Relaxed point defects in Zn2SiO4 (Pbca)

Each is one defect in a periodic cell, named by the atoms that it adds and removes. Nearby atoms may have rearranged, and its site needn't be the most stable one. Unless it was free, the lattice is the bulk crystal's, which may come from another functional.

Al in place of one Si atom (AlO64Si15Zn32, atomic moments summing to 0.9 μB), loosely relaxed in r2SCAN:
112
Lattice="-6.1081 0 -9.6776 -6.1081 0 9.6776 -6.1081 10.9046 0" pbc="T T T"
Si -11.399 9.553 -8.504
Zn -9.514 7.192 -7.891
O -11.198 8.191 -7.595
O -9.752 5.306 -7.457
O -11.634 10.765 -7.43
O -7.141 2.728 -6.916
Zn -8.826 1.737 -6.629
Si -6.952 4.089 -6.004
Zn -10.097 4.743 -5.629
Zn -11.285 10.213 -5.603
O -8.252 4.351 -5.065
O -5.647 3.965 -5.024
O -9.63 9.423 -5.036
O -13.144 9.816 -5.042
O -8.705 1.485 -4.66
O -10.083 6.531 -4.651
O -12.668 6.937 -4.663
O -5.209 1.087 -4.612
Zn -8.225 6.162 -4.104
Zn -7.063 0.688 -4.047
Si -10.002 1.381 -3.677
Si -3.898 1.362 -3.685
Si -11.361 6.821 -3.692
Zn -9.473 9.173 -3.076
Zn -11.874 3.733 -3.043
Zn -5.791 3.675 -3.048
O -10.193 2.742 -2.768
O -4.09 2.711 -2.757
O -11.164 8.176 -2.774
O -3.649 0.143 -2.624
O -9.741 0.191 -2.589
O -5.472 5.509 -2.602
O -11.604 5.611 -2.618
O -8.552 5.615 -2.255
O -6.701 0.137 -2.218
O -7.163 2.689 -2.091
O -14.212 8.176 -2.076
O -8.125 8.19 -2.079
Zn -8.82 3.739 -1.81
Zn -12.533 9.167 -1.789
Zn -6.447 9.214 -1.751
Si -6.961 1.348 -1.15
Si -14.407 6.827 -1.159
Si -8.308 6.827 -1.182
Zn -10.114 0.713 -0.753
Zn -4.005 0.695 -0.793
Zn -11.251 6.168 -0.789
Zn -5.134 6.179 -0.826
O -6.988 6.524 -0.265
O -8.254 1.069 -0.203
O -2.161 1.103 -0.212
O -11.77 1.502 -0.164
O -5.655 1.488 -0.184
O -13.106 6.535 -0.225
O -15.705 6.929 -0.177
O -9.591 6.934 -0.181
O -8.693 3.967 0.165
O -2.591 3.971 0.168
O -11.292 4.381 0.199
O -5.187 4.386 0.208
O -12.688 9.421 0.181
O -6.606 9.441 0.217
O -16.208 9.836 0.234
O -10.09 9.827 0.213
Zn -13.151 4.747 0.759
Zn -7.035 4.75 0.761
Zn -14.346 10.189 0.799
Zn -8.257 10.233 0.799
Si -9.996 4.093 1.139
Si -3.891 4.094 1.146
Si -11.386 9.535 1.155
Zn -11.871 1.738 1.807
Zn -5.759 1.717 1.787
Zn -9.505 7.181 1.79
O -10.191 2.744 2.067
O -4.084 2.736 2.067
O -11.193 8.172 2.062
O -9.752 5.297 2.221
O -11.626 10.744 2.232
O -12.813 5.291 2.591
O -6.709 5.299 2.603
O -8.607 10.742 2.646
O -14.698 10.791 2.611
O -14.262 8.25 2.691
O -7.127 2.729 2.751
O -8.147 8.168 2.788
Zn -8.819 1.756 3.041
Zn -12.616 7.196 3
Zn -6.447 7.18 3.04
Si -6.935 4.08 3.672
Si -8.343 9.523 3.709
Si -14.439 9.568 3.666
Zn -10.091 4.702 4.04
Zn -11.28 10.206 4.073
O -8.237 4.349 4.618
O -13.144 9.861 4.604
O -5.642 3.964 4.656
O -9.646 9.366 4.694
O -12.784 7.014 4.917
O -8.711 1.498 5.014
O -5.193 1.08 5.067
O -10.003 6.449 5.059
Zn -7.055 0.708 5.62
Zn -8.178 6.135 5.613
Al -11.447 6.912 5.991
Zn -9.521 9.207 6.714
O -11.154 8.231 7.097
O -8.545 5.612 7.44
O -6.722 0.18 7.461
O -7.14 2.743 7.61
Zn -8.827 3.731 7.874
Si -6.963 1.388 8.533
